Relaxed surfaces of TaWV (I4mm)

Miller indices refer to the conventional cell with roughly a = 3.1 Å, c = 9.5 Å. A slab's termination, or an adsorbate's site, needn't be the most stable one. Unless it was free, the lattice is the bulk crystal's, which may come from another functional.

A (110) slab (4 Ta, 4 V and 4 W atoms), relaxed in RPBE:
12
Lattice="4.4989 0 0 -2.2494 4.7969 0 0 0 21.6483" pbc="T T F"
W 0 3.09 7.535
Ta 2.249 4.75 7.508
V 2.249 1.675 7.603
V 0 1.64 9.684
W 2.249 3.133 9.706
Ta 0 4.794 9.686
W 0 3.133 11.942
V 2.249 1.64 11.964
Ta 2.249 4.794 11.963
V 0 1.675 14.046
W 2.249 3.09 14.113
Ta 0 4.75 14.14

A (110) slab with CO added as an adsorbate (1 C, 1 O, 12 Ta, 12 V and 12 W atoms), relaxed in RPBE with the first 18 atoms held:
38
Lattice="-6.7483 4.7969 0 -6.7483 -4.7969 0 0 0 21.6483" pbc="T T F"
W -6.748 -1.707 6.285
Ta -8.998 -0.047 6.258
Ta -4.499 -0.047 6.258
W -8.998 3.09 6.285
W -4.499 3.09 6.285
Ta -6.748 4.75 6.258
V -8.998 -3.121 6.353
V -4.499 -3.121 6.353
V -6.748 1.675 6.353
V -6.748 -3.157 8.434
Ta -11.247 -0.003 8.436
Ta -6.748 -0.003 8.436
Ta -2.249 -0.003 8.436
V -8.998 1.64 8.434
V -4.499 1.64 8.434
W -8.998 -1.664 8.456
W -4.499 -1.664 8.456
W -6.748 3.133 8.456
V -6.746 1.587 10.632
V -8.987 -3.15 10.71
V -4.521 -3.14 10.729
W -6.759 -1.629 10.667
Ta -13.478 0.004 10.749
Ta -9.034 0.007 10.708
Ta -4.471 -0.003 10.711
W -8.98 3.133 10.697
W -4.504 3.126 10.694
V -9.094 1.658 12.81
V -4.423 1.653 12.82
V -6.804 -2.909 12.878
W -9.037 -1.634 12.883
W -4.445 -1.618 12.88
Ta -6.762 -0.046 12.907
Ta -2.208 -0.032 12.924
W -6.718 2.816 12.854
Ta -11.294 -0.037 12.975
C -6.825 4.718 13.633
O -5.978 -4.056 14.37

A (110) slab with CO added as an adsorbate (1 C, 1 O, 12 Ta, 12 V and 12 W atoms), relaxed in RPBE with the first 18 atoms held:
38
Lattice="-6.7483 4.7969 0 -6.7483 -4.7969 0 0 0 21.6483" pbc="T T F"
W -6.748 -1.707 6.285
Ta -8.998 -0.047 6.258
Ta -4.499 -0.047 6.258
W -8.998 3.09 6.285
W -4.499 3.09 6.285
Ta -6.748 4.75 6.258
V -8.998 -3.121 6.353
V -4.499 -3.121 6.353
V -6.748 1.675 6.353
V -6.748 -3.157 8.434
Ta -11.247 -0.003 8.436
Ta -6.748 -0.003 8.436
Ta -2.249 -0.003 8.436
V -8.998 1.64 8.434
V -4.499 1.64 8.434
W -8.998 -1.664 8.456
W -4.499 -1.664 8.456
W -6.748 3.133 8.456
V -11.251 1.581 10.648
W -4.497 3.171 10.649
V -9.001 -3.144 10.706
W -6.736 -1.671 10.703
Ta -8.964 0.002 10.715
Ta -4.491 -0.013 10.749
Ta -0.038 -0.009 10.704
V -6.731 1.645 10.715
W -9.017 3.124 10.712
V -6.824 -3.18 12.818
V -8.898 1.649 12.816
V -4.479 1.86 12.802
W -4.565 -2.007 12.89
W -8.962 -1.671 12.877
Ta -11.254 -0.047 12.903
Ta -6.713 -0.033 12.94
W -6.79 3.149 12.873
Ta -2.31 -0.022 12.977
C -4.567 0.055 13.619
O -3.733 -0.731 14.428

A (103) slab (4 Ta, 4 V and 4 W atoms), relaxed in RPBE with the first 6 atoms held:
12
Lattice="3.1812 0 0 -1.5906 6.7661 0 0 0 21.7663" pbc="T T F"
W 0 2.231 6.306
Ta 1.591 4.49 6.307
V 1.591 0.06 6.402
Ta 1.591 2.269 8.51
W 1.591 6.725 8.455
V 0 4.571 8.556
Ta 1.591 0.034 10.773
V 0 2.312 10.795
W 1.591 4.479 10.753
V 0 0.141 12.926
W 1.591 2.216 12.899
Ta -0.001 4.506 12.987

A (103) slab with CO added as an adsorbate (1 C, 1 O, 8 Ta, 8 V and 8 W atoms), relaxed in RPBE with the first 12 atoms held:
26
Lattice="6.3624 0 0 -1.5906 6.7661 0 0 0 21.7663" pbc="T T F"
W 0 2.231 6.306
W 3.181 2.231 6.306
Ta 1.591 4.49 6.307
Ta 4.772 4.49 6.307
V 1.591 0.06 6.402
V 4.772 0.06 6.402
Ta 1.591 2.269 8.51
Ta 4.772 2.269 8.51
W 1.591 6.725 8.455
W 4.772 6.725 8.455
V 0 4.571 8.556
V 3.181 4.571 8.556
W 4.773 4.483 10.741
Ta 1.592 0.026 10.781
Ta 4.771 0.023 10.75
V -0.014 2.319 10.808
V 3.192 2.313 10.792
W 1.591 4.469 10.778
W 4.771 2.241 12.858
V 3.22 0.075 12.969
V 6.33 0.075 12.979
W 1.584 2.277 12.993
Ta -0.018 4.522 13.044
Ta 3.202 4.49 13.002
C 1.599 0.733 14.209
O 0 6.206 14.476

A (103) slab with CO added as an adsorbate (1 C, 1 O, 8 Ta, 8 V and 8 W atoms), relaxed in RPBE with the first 12 atoms held:
26
Lattice="6.3624 0 0 -1.5906 6.7661 0 0 0 21.7663" pbc="T T F"
W 0 2.231 6.306
W 3.181 2.231 6.306
Ta 1.591 4.49 6.307
Ta 4.772 4.49 6.307
V 1.591 0.06 6.402
V 4.772 0.06 6.402
Ta 1.591 2.269 8.51
Ta 4.772 2.269 8.51
W 1.591 6.725 8.455
W 4.772 6.725 8.455
V 0 4.571 8.556
V 3.181 4.571 8.556
W 4.771 4.478 10.746
Ta 1.589 0.022 10.779
Ta 4.77 0.014 10.754
V -0.005 2.315 10.821
V 3.187 2.306 10.797
W 1.593 4.473 10.76
W 1.621 2.232 12.9
W 4.746 2.214 12.903
V -0.019 0.098 12.995
V 3.189 0.09 12.998
Ta 3.192 4.472 12.985
Ta -0.004 4.445 13.081
C -0.008 6.128 14.206
O 1.587 0.662 14.459

A (103) slab with CO added as an adsorbate (1 C, 1 O, 8 Ta, 8 V and 8 W atoms), relaxed in RPBE with the first 12 atoms held:
26
Lattice="6.3624 0 0 -1.5906 6.7661 0 0 0 21.7663" pbc="T T F"
Ta 0 4.518 6.3
Ta 3.181 4.518 6.3
V 0 0.139 6.35
V 3.181 0.139 6.35
W 1.591 2.228 6.372
W 4.772 2.228 6.372
Ta 1.591 0.026 8.501
Ta 4.772 0.026 8.501
V 0 2.327 8.455
V 3.181 2.327 8.455
W 1.591 4.482 8.556
W 4.772 4.482 8.556
Ta 1.591 2.295 10.744
Ta 4.764 2.307 10.753
V 0.003 4.549 10.789
V 3.176 4.567 10.755
W 1.59 6.738 10.787
W 4.771 6.741 10.813
V 1.63 0.062 12.896
V 4.734 0.066 12.908
W 3.174 2.274 12.939
Ta 1.611 4.493 12.985
Ta 4.741 4.503 13.035
W -0.008 2.283 13.051
C 0.007 0.707 14.212
O 4.769 6.182 14.445
